Relaxed point defects in Be2TeSe (R3m)

Each is one defect in a periodic cell, named by the atoms that it adds and removes. Nearby atoms may have rearranged, and its site needn't be the most stable one. Unless it was free, the lattice is the bulk crystal's, which may come from another functional.

One interstitial H atom (Be24HSe12Te12, charge +1), relaxed in HSE06:
49
Lattice="-7.67 2.2141 -6.2556 -1.9175 -7.7495 -6.2556 -9.5875 1.1071 6.2556" pbc="T T T"
Se -9.617 -5.505 -10.271
Be -9.621 -3.29 -9.592
Te -3.88 -6.61 -7.158
Te -13.446 -3.285 -7.177
Te -9.612 -3.284 -7.156
Te -5.776 -3.303 -7.152
H -16.373 -4.842 -7.094
Te -7.669 0.043 -7.139
Be -11.522 -4.394 -6.266
Be -7.699 -4.397 -6.261
Be -9.594 -1.071 -6.252
Be -1.992 -7.719 -6.227
Be -15.244 -4.4 -6.173
Be -3.865 -4.406 -6.24
Be -5.781 -1.103 -6.232
Se -15.371 -4.402 -4.004
Se -11.541 -4.388 -4.042
Se -7.696 -4.396 -4.034
Se -3.862 -4.401 -4.023
Se -17.276 -1.066 -3.991
Se -13.436 -1.088 -4.033
Se -9.606 -1.076 -4.028
Se -5.777 -1.086 -4.017
Se -11.528 2.239 -4.032
Be -9.615 -5.482 -3.425
Be -5.78 -5.51 -3.373
Be -11.508 -2.176 -3.363
Be -7.695 -2.182 -3.35
Be -13.423 1.129 -3.392
Be -13.43 -5.514 -3.342
Be -15.351 -2.167 -3.336
Be -3.86 -2.193 -3.335
Be -9.611 1.133 -3.349
Be -5.793 1.123 -3.341
Te -9.706 -5.427 -0.935
Te -11.521 -2.208 -0.896
Te -7.666 -2.159 -0.899
Te -3.848 -2.191 -0.897
Te -13.41 1.048 -0.911
Te -9.583 1.139 -0.901
Te -5.769 1.143 -0.904
Be -5.761 -3.286 0
Be -7.664 0.049 0.012
Be -3.867 0.022 -0.003
Be -9.541 -3.199 0.079
Be -11.426 0.017 0.06
Se -7.68 0.036 2.246
Se -11.516 0.019 2.255
Be -9.59 -1.064 2.936

One interstitial H atom (Be24HSe12Te12, atomic moments summing to 0.6 μB), relaxed in HSE06:
49
Lattice="-7.67 2.2141 -6.2556 -1.9175 -7.7495 -6.2556 -9.5875 1.1071 6.2556" pbc="T T T"
Se -9.584 -5.491 -10.305
Be -9.595 -3.28 -9.624
Te -3.854 -6.608 -7.167
Te -13.503 -3.326 -7.161
Te -9.612 -3.277 -7.181
Te -5.774 -3.291 -7.168
Te -7.664 0.047 -7.173
Be -11.538 -4.381 -6.288
Be -7.691 -4.39 -6.281
Be -9.581 -1.062 -6.277
Be -15.496 -4.471 -6.2
Se -11.513 -4.381 -4.059
Se -7.672 -4.386 -4.054
Se -13.42 -1.071 -4.063
Se -5.75 -1.064 -4.054
Se -11.51 2.254 -4.058
Se -15.299 -4.359 -3.974
Se -3.845 -4.387 -4.039
Se -17.262 -1.061 -4.038
Se -9.586 -1.06 -4.048
Be -9.587 -5.477 -3.407
Be -5.761 -5.499 -3.352
Be -11.499 -2.168 -3.371
Be -7.666 -2.169 -3.374
Be -3.84 -2.172 -3.364
Be -13.411 1.143 -3.405
Be -9.585 1.156 -3.372
Be -5.729 1.162 -3.383
Be -13.401 -5.49 -3.348
Be -15.326 -2.15 -3.349
Te -9.637 -5.434 -0.966
Te -13.396 1.083 -0.963
Te -11.518 -2.181 -0.916
Te -7.676 -2.167 -0.927
Te -3.846 -2.194 -0.92
Te -9.587 1.146 -0.925
Te -5.762 1.147 -0.926
Be -11.512 -6.584 -0.023
Be -13.437 -3.284 -0.01
Be -9.582 -3.251 -0.005
Be -5.768 -3.31 -0.036
Be -15.331 0.031 -0.026
Be -11.477 0.033 -0.007
Be -7.665 0.047 -0.022
Be -3.85 0.031 -0.029
H -14.892 2.512 0.387
Se -11.505 0.039 2.214
Se -7.668 0.044 2.205
Be -9.583 -1.06 2.895

One interstitial H atom (Be24HSe12Te12, charge -1), relaxed in HSE06:
49
Lattice="-7.67 2.2141 -6.2556 -1.9175 -7.7495 -6.2556 -9.5875 1.1071 6.2556" pbc="T T T"
Se -9.601 -5.549 -10.333
Be -9.593 -3.398 -9.652
Te -3.828 -6.602 -7.209
Te -13.416 -3.289 -7.185
Te -9.586 -3.285 -7.168
Te -5.755 -3.268 -7.18
Te -7.701 0.022 -7.149
Be -15.337 -4.387 -6.289
Be -11.495 -4.39 -6.274
Be -7.659 -4.394 -6.284
Be -9.593 -1.07 -6.183
Be -5.771 -1.053 -6.243
Se -3.824 -4.507 -4.081
Se -15.348 -4.39 -4.066
Se -11.489 -4.38 -4.052
Se -7.642 -4.353 -4.059
Se -17.283 -1.187 -4.088
Se -5.829 -1.038 -4.055
Se -11.479 2.255 -4.06
Se -13.44 -1.06 -4.05
Se -9.625 -1.086 -3.989
Be -13.415 -5.454 -3.391
Be -9.509 -5.523 -3.412
Be -5.757 -5.5 -3.378
Be -15.341 -2.186 -3.375
Be -11.53 -2.177 -3.368
Be -7.651 -2.117 -3.375
Be -9.585 1.14 -3.374
Be -5.779 1.091 -3.407
Be -13.426 1.219 -3.403
Be -3.115 -2.567 -3.143
H -1.946 -3.24 -2.664
Te -9.587 -5.502 -0.951
Te -5.733 1.146 -0.955
Te -11.513 -2.187 -0.92
Te -7.664 -2.155 -0.91
Te -3.832 -2.19 -0.863
Te -13.438 1.152 -0.944
Te -9.57 1.151 -0.934
Be -11.503 -6.609 -0.051
Be -11.506 0.054 -0.087
Be -13.429 -3.29 -0.036
Be -9.576 -3.292 -0.046
Be -5.764 -3.289 -0.019
Be -3.82 0.048 -0.035
Be -7.625 0.067 0.014
Se -11.505 0.157 2.105
Se -7.575 0.096 2.19
Be -10.359 -1.477 3.115
